Relaxed crystal structures

Li3RhH(C6H3O3N)(C6H4O3N)3·4H2O (P1), relaxed in r2SCAN+D4:
{"group": "P1", "cell": {"a": 7.978, "b": 10.094, "c": 8.383, "alpha": 86.93, "beta": 91.18, "gamma": 86.85}, "sites": [["Rh", "1a", -0.0279, 0.1552, 0.0532], ["Li", "1a", 0.9065, 0.888, 0.9446], ["Li", "1a", 0.9242, 0.6204, 0.4413], ["Li", "1a", 0.0923, 0.3989, 0.5806], ["C", "1a", 0.0489, 0.6518, 0.7709], ["C", "1a", 0.9726, 0.3764, 0.2511], ["C", "1a", 0.9263, 0.1446, 0.7093], ["C", "1a", 0.0608, 0.8567, 0.2614], ["C", "1a", 0.1756, 0.605, 0.8998], ["C", "1a", 0.8707, 0.4213, 0.109], ["C", "1a", 0.8133, 0.1074, 0.5767], ["C", "1a", 0.1775, 0.89, 0.3941], ["C", "1a", 0.1957, 0.0206, 0.433], ["C", "1a", 0.7834, 0.9761, 0.5473], ["C", "1a", 0.7993, 0.5489, 0.079], ["C", "1a", 0.2135, 0.4708, 0.9383], ["C", "1a", 0.2537, 0.6967, 0.9902], ["C", "1a", 0.847, 0.3218, 0.0003], ["C", "1a", 0.7298, 0.2076, 0.4801], ["C", "1a", 0.2634, 0.7901, 0.4896], ["C", "1a", 0.284, 0.0483, 0.5681], ["C", "1a", 0.6788, 0.9486, 0.4224], ["C", "1a", 0.6991, 0.5766, 0.9453], ["C", "1a", 0.3155, 0.4326, 0.0686], ["C", "1a", 0.3583, 0.655, 0.1176], ["C", "1a", 0.7308, 0.3531, 0.8757], ["C", "1a", 0.6221, 0.1765, 0.3594], ["C", "1a", 0.3543, 0.8212, 0.6225], ["O", "1a", 0.0272, 0.2539, 0.252], ["O", "1a", 0.9766, 0.7636, 0.7852], ["O", "1a", 0.9877, 0.751, 0.2822], ["O", "1a", 0.0074, 0.2452, 0.6916], ["O", "1a", 0.0234, 0.5759, 0.6585], ["O", "1a", 1.0016, 0.4478, 0.365], ["O", "1a", 0.922, 0.0707, 0.8392], ["O", "1a", 0.0424, 0.9345, 0.1372], ["O", "1a", 0.2559, 0.1463, 0.0019], ["O", "1a", 0.6744, 0.8763, 0.9935], ["O", "1a", 0.6841, 0.6257, 0.4599], ["O", "1a", 0.3316, 0.3772, 0.5606], ["O", "1a", 0.4262, -0.0216, 0.7996], ["O", "1a", 0.503, 1.0188, 0.2105], ["O", "1a", 0.5598, 0.5075, 0.7261], ["O", "1a", 0.4742, 0.4836, 0.2858], ["N", "1a", 0.3831, 0.5238, 0.1594], ["N", "1a", 0.6625, 0.4782, 0.8488], ["N", "1a", 0.5992, 0.048, 0.3298], ["N", "1a", 0.3564, 0.9489, 0.6649], ["H", "1a", 0.1358, 0.1031, 0.3627], ["H", "1a", 0.8443, 0.8938, 0.6187], ["H", "1a", 0.8257, 0.6292, 0.1546], ["H", "1a", 0.1595, 0.3933, 0.873], ["H", "1a", 0.2585, 0.6865, 0.4635], ["H", "1a", 0.7474, 0.3113, 0.4984], ["H", "1a", 0.7957, 0.1282, 0.1032], ["H", "1a", 0.2334, 0.8023, 0.9631], ["H", "1a", 0.299, 0.1475, 0.607], ["H", "1a", 0.6539, 0.8489, 0.3915], ["H", "1a", 0.6438, 0.6737, 0.9109], ["H", "1a", 0.3441, 0.3303, 0.1071], ["H", "1a", 0.298, 0.0949, 0.9137], ["H", "1a", 0.6251, 0.9236, 0.0819], ["H", "1a", 0.6475, 0.5904, 0.5642], ["H", "1a", 0.3711, 0.4076, 0.4561], ["H", "1a", 0.3238, 0.1074, 0.0927], ["H", "1a", 0.5951, 0.9045, 0.9057], ["H", "1a", 0.6127, 0.5827, 0.384], ["H", "1a", 0.4125, 0.4112, 0.6357], ["H", "1a", 0.4232, 0.7211, 0.1916], ["H", "1a", 0.687, 0.2843, 0.7923], ["H", "1a", 0.5541, 0.2502, 0.2816], ["H", "1a", 0.4226, 0.7482, 0.7015]]}

Li3Cu(C6H4O3N)4·4H2O (P1), relaxed in r2SCAN+D4:
{"group": "P1", "cell": {"a": 8.552, "b": 10.07, "c": 8.069, "alpha": 89.47, "beta": 91.95, "gamma": 90.22}, "sites": [["Cu", "1a", 0.0338, 0.1616, 0.0312], ["Li", "1a", 0.9163, 0.8969, 0.9393], ["Li", "1a", 0.8997, 0.6067, 0.4566], ["Li", "1a", 0.0804, 0.4053, 0.5699], ["C", "1a", 0.0493, 0.6511, 0.78], ["C", "1a", 0.9455, 0.3652, 0.2401], ["C", "1a", 0.9367, 0.1535, 0.7118], ["C", "1a", 0.0531, 0.8406, 0.285], ["C", "1a", 0.1698, 0.6033, 0.9068], ["C", "1a", 0.8282, 0.4038, 0.1065], ["C", "1a", 0.8276, 0.1049, 0.5784], ["C", "1a", 0.1735, 0.89, 0.4097], ["C", "1a", 0.1942, 0.0256, 0.4366], ["C", "1a", 0.8117, 0.9705, 0.543], ["C", "1a", 0.8066, 0.5374, 0.0673], ["C", "1a", 0.1869, 0.4682, 0.9402], ["C", "1a", 0.2642, 0.6914, 0.9975], ["C", "1a", 0.739, 0.3107, 0.0174], ["C", "1a", 0.7346, 0.195, 0.4881], ["C", "1a", 0.2666, 0.8031, 0.5051], ["C", "1a", 0.3021, 0.0705, 0.5532], ["C", "1a", 0.7106, 0.9302, 0.4174], ["C", "1a", 0.7044, 0.5746, 0.9401], ["C", "1a", 0.2901, 0.4249, 0.063], ["C", "1a", 0.3682, 0.6448, 0.1182], ["C", "1a", 0.6341, 0.3512, 0.8939], ["C", "1a", 0.6311, 0.1509, 0.3666], ["C", "1a", 0.3781, 0.8512, 0.6165], ["O", "1a", 0.0229, 0.2589, 0.2248], ["O", "1a", 0.9927, 0.7638, 0.7986], ["O", "1a", 0.9849, 0.734, 0.3162], ["O", "1a", -0.0073, 0.2672, 0.7004], ["O", "1a", 0.0125, 0.5721, 0.6642], ["O", "1a", 0.9644, 0.44, 0.362], ["O", "1a", 0.9623, 0.0751, 0.8354], ["O", "1a", 0.0282, 0.9107, 0.1554], ["O", "1a", 0.2675, 0.0539, 0.0329], ["O", "1a", 0.6905, 0.8914, 0.9487], ["O", "1a", 0.675, 0.611, 0.4644], ["O", "1a", 0.3036, 0.3979, 0.5455], ["O", "1a", 0.5038, 0.0305, 0.7398], ["O", "1a", 0.5291, 0.978, 0.2102], ["O", "1a", 0.5239, 0.5218, 0.7353], ["O", "1a", 0.472, 0.4675, 0.2708], ["N", "1a", 0.378, 0.5126, 0.1521], ["N", "1a", 0.6202, 0.4823, 0.8549], ["N", "1a", 0.6225, 0.0197, 0.33], ["N", "1a", 0.3965, 0.9843, 0.6397], ["H", "1a", 0.1244, 0.0983, 0.3684], ["H", "1a", 0.8794, 0.8961, 0.6112], ["H", "1a", 0.8717, 0.6141, 0.1336], ["H", "1a", 0.1167, 0.3947, 0.874], ["H", "1a", 0.2536, 0.6967, 0.4923], ["H", "1a", 0.7419, 0.3003, 0.5129], ["H", "1a", 0.7491, 0.2053, 0.0434], ["H", "1a", 0.2571, 0.7973, 0.9745], ["H", "1a", 0.3214, 0.1741, 0.5811], ["H", "1a", 0.6935, 0.8279, 0.3821], ["H", "1a", 0.6847, 0.6766, 0.9023], ["H", "1a", 0.3058, 0.3219, 0.0984], ["H", "1a", 0.2011, 0.9903, 0.0904], ["H", "1a", 0.6372, 0.914, 0.0503], ["H", "1a", 0.6255, 0.5882, 0.5688], ["H", "1a", 0.3556, 0.4149, 0.4413], ["H", "1a", 0.3665, 0.0516, 0.0965], ["H", "1a", 0.6251, 0.9359, 0.8618], ["H", "1a", 0.6085, 0.5658, 0.381], ["H", "1a", 0.378, 0.433, 0.6293], ["H", "1a", 0.4442, 0.7077, 0.1933], ["H", "1a", 0.561, 0.2841, 0.8213], ["H", "1a", 0.554, 0.2149, 0.2936], ["H", "1a", 0.4566, 0.7889, 0.6904]]}

Li3Cu(C5H4O3N2)(C6H4O3N)2(C7H4O3)·4H2O (P1), relaxed in r2SCAN+D4:
{"group": "P1", "cell": {"a": 8.072, "b": 8.522, "c": 9.868, "alpha": 98.01, "beta": 92.45, "gamma": 90.7}, "sites": [["Li", "1a", -0.0001, -0.0002, 0.0001], ["Li", "1a", 0.1254, 0.1997, 0.2177], ["Li", "1a", 0.6254, 0.1839, 0.5091], ["Cu", "1a", 0.5168, 0.0256, 0.7343], ["C", "1a", 0.0064, 0.2862, 0.6037], ["C", "1a", 0.0594, 0.3504, 0.843], ["C", "1a", 0.0776, 0.8533, 0.3516], ["C", "1a", 0.1209, 0.8947, 0.5941], ["C", "1a", 0.1655, 0.9288, 0.4647], ["C", "1a", 0.2184, 0.4799, 0.6914], ["C", "1a", 0.295, 0.0505, 0.4481], ["C", "1a", 0.3263, 0.1397, 0.9657], ["C", "1a", 0.4017, 0.7122, 0.1063], ["C", "1a", 0.4581, 0.7518, 0.2444], ["C", "1a", 0.459, 0.2589, 0.01], ["C", "1a", 0.4862, 0.7901, 0.0116], ["C", "1a", 0.5091, 0.2981, 0.1484], ["C", "1a", 0.5403, 0.3355, 0.9142], ["C", "1a", 0.6153, 0.8961, 0.0511], ["C", "1a", 0.64, 0.4025, 0.1879], ["C", "1a", 0.661, 0.9348, 0.189], ["C", "1a", 0.6672, 0.4447, 0.9532], ["C", "1a", 0.7243, 0.4781, 0.0918], ["C", "1a", 0.7914, 0.0536, 0.2499], ["C", "1a", 0.8445, 0.1419, 0.7616], ["C", "1a", 0.886, 0.7385, 0.4892], ["C", "1a", 0.9718, 0.2611, 0.7347], ["C", "1a", 0.9836, 0.8025, 0.6069], ["O", "1a", 0.0076, 0.7729, 0.9875], ["O", "1a", 0.1122, 0.43, 0.2416], ["O", "1a", 0.2127, 0.1157, 0.0453], ["O", "1a", 0.2653, 0.1402, 0.3602], ["O", "1a", 0.2803, 0.6127, 0.0708], ["O", "1a", 0.3269, 0.063, 0.8448], ["O", "1a", 0.3315, 0.5689, 0.669], ["O", "1a", 0.4266, 0.0586, 0.5243], ["O", "1a", 0.5825, 0.7901, 0.7086], ["O", "1a", 0.6003, 0.4045, 0.5442], ["O", "1a", 0.7241, 0.1157, 0.6736], ["O", "1a", 0.7464, 0.6693, 0.4896], ["O", "1a", 0.7771, 0.1084, 0.3737], ["O", "1a", 0.8505, 0.5755, 0.1296], ["O", "1a", 0.863, 0.0788, 0.8667], ["O", "1a", 0.9064, 0.0862, 0.176], ["N", "1a", 0.1267, 0.3922, 0.5857], ["N", "1a", 0.1751, 0.4578, 0.82], ["N", "1a", 0.5783, 0.8608, 0.2783], ["N", "1a", 0.9475, 0.7579, 0.3649], ["H", "1a", 0.0081, 0.4739, 0.2082], ["H", "1a", 0.0389, 0.3397, 0.9489], ["H", "1a", 0.1069, 0.8662, 0.2477], ["H", "1a", 0.1137, 0.7273, 0.0105], ["H", "1a", 0.1579, 0.4055, 0.4889], ["H", "1a", 0.1909, 0.9478, 0.6855], ["H", "1a", 0.1945, 0.4844, 0.1936], ["H", "1a", 0.2373, 0.524, 0.9057], ["H", "1a", 0.4082, 0.6974, 0.3269], ["H", "1a", 0.4476, 0.242, 0.2251], ["H", "1a", 0.4467, 0.7638, 0.905], ["H", "1a", 0.4885, 0.7173, 0.7015], ["H", "1a", 0.5014, 0.3105, 0.8066], ["H", "1a", 0.5026, 0.4552, 0.5818], ["H", "1a", 0.6111, 0.8914, 0.3792], ["H", "1a", 0.6484, 0.7518, 0.6291], ["H", "1a", 0.6682, 0.492, 0.5216], ["H", "1a", 0.6789, 0.9533, 0.9762], ["H", "1a", 0.6807, 0.4283, 0.2947], ["H", "1a", 0.7242, 0.5067, 0.8778], ["H", "1a", 0.8894, 0.692, 0.277], ["H", "1a", 0.9296, 0.7039, 0.0281], ["H", "1a", 0.9426, 0.7834, 0.7066], ["H", "1a", 0.9441, 0.2233, 0.5118]]}
